Relaxed structures: P4/mmm NbIr(110) on Pm-3m BaZrO3(110)

3 cells of NbIr(110) on 2 of BaZrO3(110), with [1-10] along [001]; the film is strained by +4.0% and +2.5% in the plane and −4.5% along its normal. The learned potential PET-MAD placed the film on the substrate, for up to three pairs of terminations. DFT then relaxed up to 6 Å on each side of the interface, with the rest of the substrate held and the rest of the film rigid, and the same atoms of each slab alone.

The interface (14 Ba, 18 Ir, 18 Nb, 42 O and 14 Zr atoms), relaxed in r2SCAN+rVV10:
106
Lattice="4.1947 0 0 0 11.8644 0 0 0 44.8" pbc="T T F"
O 2.1 4.788 6.824
O 2.1 10.72 6.824
Ba 0.002 0.053 7.819
O 0.003 2.798 7.766
Ba 0.002 5.985 7.819
O 0.003 8.73 7.766
Zr 2.099 3.191 7.891
Zr 2.099 9.123 7.891
O 2.098 1.334 9.213
O 2.098 7.266 9.213
O 2.096 4.259 9.538
O 2.096 10.191 9.538
Zr 2.097 0.036 10.822
O 0.001 5.914 10.821
Zr 2.097 5.969 10.822
O 0.001 11.846 10.821
Ba 0.001 2.973 10.868
Ba 0.001 8.905 10.868
O 2.097 1.483 12.32
O 2.097 4.449 12.32
O 2.097 7.415 12.32
O 2.097 10.381 12.32
Ba 0 0 13.803
O 0 2.966 13.803
Zr 2.097 2.966 13.803
Ba 0 5.932 13.803
O 0 8.898 13.803
Zr 2.097 8.898 13.803
O 2.097 1.483 15.286
O 2.097 4.449 15.286
O 2.097 7.415 15.286
O 2.097 10.381 15.286
O 0 0 16.769
Zr 2.097 0 16.769
Ba 0 2.966 16.769
O 0 5.932 16.769
Zr 2.097 5.932 16.769
Ba 0 8.898 16.769
O 2.097 1.483 18.252
O 2.097 4.449 18.252
O 2.097 7.415 18.252
O 2.097 10.381 18.252
Ba 0 0 19.735
O 0 2.966 19.735
Zr 2.097 2.966 19.735
Ba 0 5.932 19.735
O 0 8.898 19.735
Zr 2.097 8.898 19.735
O 2.097 1.483 21.218
O 2.097 4.449 21.218
O 2.097 7.415 21.218
O 2.097 10.381 21.218
O 0.015 5.958 22.638
Ba 0.025 2.989 22.69
Zr 2.109 5.945 22.697
Ba 0.007 8.867 22.714
Zr 2.07 11.847 22.695
O 4.181 11.854 22.689
O 2.164 4.381 24.085
O 2.016 1.438 24.247
O 2.122 7.42 24.227
O 2.184 10.279 24.164
Ba 3.992 0.085 25.523
Ba 0.002 5.882 25.455
O 0.021 2.991 25.699
Zr 2.163 2.995 25.71
Zr 2.133 8.932 25.812
O 0.099 8.515 25.99
O 1.589 10.721 26.85
O 1.67 4.613 26.884
Nb 0.398 3.348 28.09
Ir 2.377 6.396 28.192
Nb 0.192 7.916 28.156
Ir 2.481 1.882 28.395
Ir 2.573 9.802 28.472
Nb 0.555 11.674 28.516
Ir 0.341 5.646 30.091
Nb 2.449 3.967 30.234
Ir 0.361 1.91 30.269
Ir 0.344 9.635 30.275
Nb 2.383 7.785 30.374
Nb 2.452 11.765 30.38
Ir 2.459 5.785 32.144
Ir 2.481 1.912 32.175
Nb 0.367 3.82 32.232
Nb 0.351 7.725 32.244
Ir 2.458 9.753 32.22
Nb 0.352 11.722 32.199
Ir 0.378 1.845 34.127
Nb 2.472 3.857 34.129
Ir 0.378 5.799 34.127
Nb 2.472 7.811 34.129
Ir 0.378 9.754 34.127
Nb 2.472 11.766 34.129
Ir 2.483 1.845 36.085
Nb 0.382 3.745 36.099
Ir 2.483 5.8 36.085
Nb 0.382 7.7 36.099
Ir 2.483 9.754 36.085
Nb 0.382 11.654 36.099
Ir 0.39 1.761 37.937
Ir 0.39 5.716 37.937
Ir 0.39 9.671 37.937
Nb 2.492 0.204 38.037
Nb 2.492 4.159 38.037
Nb 2.492 8.114 38.037

The strained slab of P4/mmm NbIr(110) alone (18 Ir and 18 Nb atoms), relaxed in r2SCAN+rVV10:
36
Lattice="4.1947 0 0 0 11.8644 0 0 0 23.04" pbc="T T F"
Nb 0.359 0.127 6.708
Nb 0.359 4.086 6.706
Nb 0.358 8.034 6.711
Ir 2.457 1.667 6.783
Ir 2.457 5.623 6.784
Ir 2.456 9.576 6.783
Ir 0.36 1.873 8.6
Nb 2.459 3.752 8.638
Ir 0.36 5.824 8.603
Nb 2.459 7.708 8.639
Ir 0.359 9.784 8.6
Nb 2.459 11.662 8.638
Ir 2.456 1.845 10.548
Ir 2.456 5.799 10.548
Ir 2.456 9.755 10.548
Nb 0.359 3.841 10.576
Nb 0.359 7.796 10.574
Nb 0.358 11.751 10.575
Ir 0.358 1.844 12.488
Nb 2.453 3.856 12.49
Ir 0.358 5.798 12.488
Nb 2.453 7.811 12.49
Ir 0.358 9.753 12.488
Nb 2.453 11.765 12.49
Ir 2.464 1.844 14.447
Ir 2.464 5.799 14.447
Ir 2.464 9.754 14.447
Nb 0.363 3.744 14.461
Nb 0.363 7.699 14.461
Nb 0.363 11.654 14.461
Ir 0.37 1.76 16.298
Ir 0.37 5.715 16.298
Ir 0.37 9.67 16.298
Nb 2.472 0.203 16.398
Nb 2.472 4.158 16.398
Nb 2.472 8.113 16.398
